Crystal record: Cs2IrF5 (P4/mmm)

Cs2IrF5 was modelled from Cs2CoF5 (P4/mmm; itself a constructed crystal) by replacing Co by Ir.

r2SCAN: meta-GGA DFT (our DFT code), gave the structure
HSE06: hybrid DFT (our DFT code), at the r2SCAN geometry
PBEsol: plane-wave DFT (our DFT code), relaxed for itself
PET-OMat-S: machine-learned potential, relaxed for itself

Computing times, on virtual CPUs of a shared AMD EPYC server
Method | k-points | One run
r2SCAN (our DFT code) | 5×5×5 | 88 s on 1 CPU
r2SCAN (VASP) | 5×5×5 | not given
PBEsol (our DFT code) | 5×5×5 | 34 s on 1 CPU
MS1 (VASP) | 5×5×5 | not given
r2SCAN+rVV10 (our DFT code) | 5×5×5 | 34 s on 2 CPUs
HSE06 (our DFT code) | 5×5×5 | 58 s on 8 CPUs
HSE06 (VASP) | 3×3×3 | not given
PET-OMat-S | n/a | under 1 s on 1 CPU
One run is the wall time to compute the 16-atom cell from scratch, at fixed geometry with those k-points, plus any analysis of its bands, orbitals and charges, which differs between methods.

A machine-learned potential finds that this structure, once disturbed, distorts and gains at least 11 meV per atom. Spin-orbit coupling is left out of the properties listed below, though the crystal holds Ir.

The crystal is tetragonal, P4/mmm (No. 123), with a = 6.582 Å, c = 4.075 Å. Its sites are F 1b (0, 0, 1/2), 4j (0.216, 0.216, 0); Ir 1a (0, 0, 0); Cs 2e (0, 1/2, 1/2). Ir has 6 F at 2.01 to 2.04 Å.

At 0 K, PBEsol finds it unstable, with imaginary vibration at the zone centre (down to 199i cm⁻¹).

Band gap (eV): r2SCAN gives 0.84, HSE06 gives 2.42, PBEsol gives 0.11
Formation energy (eV/atom): r2SCAN gives −2.348, PBEsol gives −2.092
Volume per atom (Å³): r2SCAN gives 22.07, PBEsol gives 21.58, PET-OMat-S gives 23.19
Bulk modulus (GPa): PBEsol gives 24, PET-OMat-S gives 22
Shear modulus (GPa): PBEsol gives 12, PET-OMat-S gives 11
Debye temperature from elasticity (K): PBEsol gives 176, PET-OMat-S gives 172

In r2SCAN the valence edge is mainly Ir d and F p; the conduction edge is mainly Ir d.